Relaxed structures: Pm-3m SrTiO3(110) on P63mc InN(11-20)

3 cells of SrTiO3(110) on 2 of InN(11-20), with [1-10] along [0001]; the film is strained by +4.8% and +3.7% in the plane and −2.3% along its normal. The learned potential PET-MAD placed the film on the substrate, for up to three pairs of terminations. DFT then relaxed up to 6 Å on each side of the interface, with the rest of the substrate held and the rest of the film rigid, and the same atoms of each slab alone.

The interface (52 In, 52 N, 63 O, 21 Sr and 21 Ti atoms), relaxed in r2SCAN+rVV10:
209
Lattice="5.723 0 0 0 12.2644 0 0 0 56" pbc="T T F"
N 0.712 1.997 7.548
N 0.712 8.13 7.548
N 3.573 4.13 7.551
N 3.573 10.263 7.551
In 2.737 2.245 7.798
In 5.599 3.882 7.801
In 2.737 8.377 7.798
In 5.599 10.014 7.801
In 0.01 0.993 9.301
N 3.57 1.031 9.346
N 0.709 5.1 9.346
In 2.872 5.137 9.303
In 0.01 7.125 9.301
N 3.57 7.163 9.346
N 0.709 11.232 9.346
In 2.872 11.269 9.303
N 0.695 2.032 11.102
In 2.865 2.053 11.14
In 0.003 4.077 11.141
N 3.556 4.099 11.103
N 0.695 8.164 11.102
In 2.865 8.185 11.14
In 0.003 10.209 11.141
N 3.556 10.231 11.103
In 0.011 1.022 12.882
N 3.566 1.022 12.882
N 0.705 5.11 12.882
In 2.872 5.11 12.882
In 0.011 7.154 12.882
N 3.566 7.154 12.882
N 0.705 11.242 12.882
In 2.872 11.242 12.882
N 0.705 2.044 14.652
In 2.872 2.044 14.652
In 0.011 4.088 14.652
N 3.566 4.088 14.652
N 0.705 8.176 14.652
In 2.872 8.176 14.652
In 0.011 10.22 14.652
N 3.566 10.22 14.652
In 0.011 1.022 16.422
N 3.566 1.022 16.422
N 0.705 5.11 16.422
In 2.872 5.11 16.422
In 0.011 7.154 16.422
N 3.566 7.154 16.422
N 0.705 11.242 16.422
In 2.872 11.242 16.422
N 0.705 2.044 18.192
In 2.872 2.044 18.192
In 0.011 4.088 18.192
N 3.566 4.088 18.192
N 0.705 8.176 18.192
In 2.872 8.176 18.192
In 0.011 10.22 18.192
N 3.566 10.22 18.192
In 0.011 1.022 19.962
N 3.566 1.022 19.962
N 0.705 5.11 19.962
In 2.872 5.11 19.962
In 0.011 7.154 19.962
N 3.566 7.154 19.962
N 0.705 11.242 19.962
In 2.872 11.242 19.962
N 0.705 2.044 21.733
In 2.872 2.044 21.733
In 0.011 4.088 21.733
N 3.566 4.088 21.733
N 0.705 8.176 21.733
In 2.872 8.176 21.733
In 0.011 10.22 21.733
N 3.566 10.22 21.733
In 0.011 1.022 23.503
N 3.566 1.022 23.503
N 0.705 5.11 23.503
In 2.872 5.11 23.503
In 0.011 7.154 23.503
N 3.566 7.154 23.503
N 0.705 11.242 23.503
In 2.872 11.242 23.503
In 0.005 3.995 25.179
In 2.853 8.248 25.232
N 0.694 8.252 25.208
N 0.694 1.966 25.315
In 2.863 1.984 25.291
N 3.565 4.042 25.271
In 5.711 10.289 25.276
N 3.533 10.3 25.385
N 0.76 5.144 26.803
In 5.72 7.128 26.91
N 3.566 7.177 26.946
In 2.894 5.148 27.017
N 3.564 1.018 27.096
N 0.678 11.254 27.098
In 0.017 1.057 27.214
In 2.845 11.238 27.288
In 5.694 4.185 28.479
In 2.848 2.36 28.641
In 5.607 9.912 28.554
N 0.632 7.972 28.72
In 2.745 8.028 28.712
N 0.742 2.225 28.875
N 3.602 4.378 28.947
N 3.538 10.047 29.142
O 0.947 5.223 30.1
O 3.885 1.384 30.194
O 1.021 10.467 30.212
O 3.203 7.014 30.546
Ti 2.546 5.29 30.892
Ti 2.547 10.136 31.041
Sr 5.668 7.432 31.154
Sr 5.35 11.938 31.341
Sr 5.559 3.333 31.391
O 2.674 3.421 31.512
Ti 2.829 1.552 31.647
O 2.851 11.765 31.685
O 1.034 1.391 32.327
O 4.562 9.57 32.373
O 4.63 5.389 32.501
O 1.675 9.304 32.508
O 1.69 5.695 32.591
O 4.105 1.549 32.914
Ti 0.043 9.659 33.775
Ti 0.105 5.672 33.869
O 0.052 7.52 33.949
Sr 2.939 7.619 33.89
O 0.136 11.543 33.869
O 0.215 3.382 34.009
Sr 2.979 3.789 33.991
Ti 0.141 1.543 34.051
Sr 2.934 11.512 34.111
O 1.689 1.359 35.165
O 4.428 9.605 35.211
O 1.605 5.52 35.288
O 4.439 5.478 35.264
O 1.634 9.592 35.26
O 4.577 1.357 35.424
Ti 2.998 1.425 36.628
Sr 0.136 3.469 36.628
O 2.998 3.469 36.628
Ti 2.998 5.513 36.628
Sr 0.136 7.558 36.628
O 2.998 7.558 36.628
Ti 2.998 9.602 36.628
Sr 0.136 11.646 36.628
O 2.998 11.646 36.628
O 1.567 1.425 37.976
O 4.429 1.425 37.976
O 1.567 5.513 37.976
O 4.429 5.513 37.976
O 1.567 9.602 37.976
O 4.429 9.602 37.976
Ti 0.136 1.425 39.324
O 0.136 3.469 39.324
Sr 2.998 3.469 39.324
Ti 0.136 5.513 39.324
O 0.136 7.558 39.324
Sr 2.998 7.558 39.324
Ti 0.136 9.602 39.324
O 0.136 11.646 39.324
Sr 2.998 11.646 39.324
O 1.567 1.425 40.671
O 4.429 1.425 40.671
O 1.567 5.513 40.671
O 4.429 5.513 40.671
O 1.567 9.602 40.671
O 4.429 9.602 40.671
Ti 2.998 1.425 42.019
Sr 0.136 3.469 42.019
O 2.998 3.469 42.019
Ti 2.998 5.513 42.019
Sr 0.136 7.558 42.019
O 2.998 7.558 42.019
Ti 2.998 9.602 42.019
Sr 0.136 11.646 42.019
O 2.998 11.646 42.019
O 1.567 1.425 43.367
O 4.429 1.425 43.367
O 1.567 5.513 43.367
O 4.429 5.513 43.367
O 1.567 9.602 43.367
O 4.429 9.602 43.367
Ti 0.078 1.302 44.725
Sr 2.941 3.441 44.676
O 0.157 3.519 44.712
Ti 0.078 5.39 44.725
Sr 2.941 7.529 44.676
O 0.157 7.607 44.712
Ti 0.078 9.478 44.725
Sr 2.941 11.617 44.676
O 0.157 11.695 44.712
O 1.804 1.429 45.866
O 1.804 5.517 45.866
O 1.804 9.605 45.866
O 4.753 1.421 46.262
O 4.753 5.509 46.262
O 4.753 9.597 46.262
Ti 2.75 1.449 47.387
Sr 0.113 3.45 47.409
O 3.15 3.441 47.407
Ti 2.75 5.537 47.387
Sr 0.113 7.538 47.409
O 3.15 7.529 47.407
Ti 2.75 9.625 47.387
Sr 0.113 11.626 47.409
O 3.15 11.617 47.407
O 1.381 1.411 48.448
O 1.381 5.5 48.448
O 1.381 9.588 48.448

The strained slab of Pm-3m SrTiO3(110) alone (63 O, 21 Sr and 21 Ti atoms), relaxed in r2SCAN+rVV10:
105
Lattice="5.723 0 0 0 12.2644 0 0 0 32" pbc="T T F"
O 4.638 1.438 6.907
O 1.432 5.536 6.899
O 1.384 9.583 6.9
Sr 0.239 3.483 7.878
O 3.192 7.514 7.95
Sr 0.126 7.582 7.909
Sr 0.107 11.67 7.88
Ti 3.278 1.506 7.995
O 2.967 3.416 7.996
Ti 2.789 5.606 7.984
Ti 2.75 9.665 7.973
O 3.029 11.583 7.978
O 1.272 1.367 9
O 4.781 5.419 9.006
O 4.761 9.614 9.02
O 4.214 1.417 9.528
O 1.837 5.577 9.51
O 1.808 9.538 9.504
Ti 0.207 1.539 10.582
O 0.211 3.398 10.583
Sr 3.031 3.517 10.643
Ti 0.098 5.624 10.578
O 0.103 7.482 10.589
Ti 0.087 9.724 10.578
O 0.17 11.579 10.6
Sr 2.978 11.673 10.636
Sr 2.981 7.602 10.666
O 1.692 1.402 11.828
O 4.367 5.475 11.842
O 4.363 9.596 11.847
O 1.513 5.499 12.036
O 1.516 9.563 12.036
O 4.548 1.413 12.052
Ti 3.001 1.424 13.293
Sr 0.139 3.468 13.293
O 3.001 3.468 13.293
Ti 3.001 5.512 13.293
Sr 0.139 7.556 13.293
O 3.001 7.556 13.293
Ti 3.001 9.6 13.293
Sr 0.139 11.644 13.293
O 3.001 11.644 13.293
O 1.57 1.424 14.64
O 4.431 1.424 14.64
O 1.57 5.512 14.64
O 4.431 5.512 14.64
O 1.57 9.6 14.64
O 4.431 9.6 14.64
Ti 0.139 1.424 15.988
O 0.139 3.468 15.988
Sr 3.001 3.468 15.988
Ti 0.139 5.512 15.988
O 0.139 7.556 15.988
Sr 3.001 7.556 15.988
Ti 0.139 9.6 15.988
O 0.139 11.644 15.988
Sr 3.001 11.644 15.988
O 1.57 1.424 17.336
O 4.431 1.424 17.336
O 1.57 5.512 17.336
O 4.431 5.512 17.336
O 1.57 9.6 17.336
O 4.431 9.6 17.336
Ti 3.001 1.424 18.683
Sr 0.139 3.468 18.683
O 3.001 3.468 18.683
Ti 3.001 5.512 18.683
Sr 0.139 7.556 18.683
O 3.001 7.556 18.683
Ti 3.001 9.6 18.683
Sr 0.139 11.644 18.683
O 3.001 11.644 18.683
O 1.57 1.424 20.031
O 4.431 1.424 20.031
O 1.57 5.512 20.031
O 4.431 5.512 20.031
O 1.57 9.6 20.031
O 4.431 9.6 20.031
Sr 2.944 3.44 21.341
Sr 2.944 7.528 21.341
Sr 2.944 11.616 21.341
Ti 0.081 1.3 21.39
O 0.159 3.518 21.377
Ti 0.081 5.388 21.39
O 0.159 7.606 21.377
Ti 0.081 9.476 21.39
O 0.159 11.694 21.377
O 1.807 1.427 22.53
O 1.807 5.515 22.53
O 1.807 9.603 22.53
O 4.756 1.42 22.927
O 4.756 5.508 22.927
O 4.756 9.596 22.927
Ti 2.753 1.447 24.051
Sr 0.115 3.448 24.073
O 3.153 3.44 24.072
Ti 2.753 5.535 24.051
Sr 0.115 7.536 24.073
O 3.153 7.528 24.072
Ti 2.753 9.623 24.051
Sr 0.115 11.624 24.073
O 3.153 11.616 24.072
O 1.383 1.41 25.112
O 1.383 5.498 25.112
O 1.383 9.586 25.112
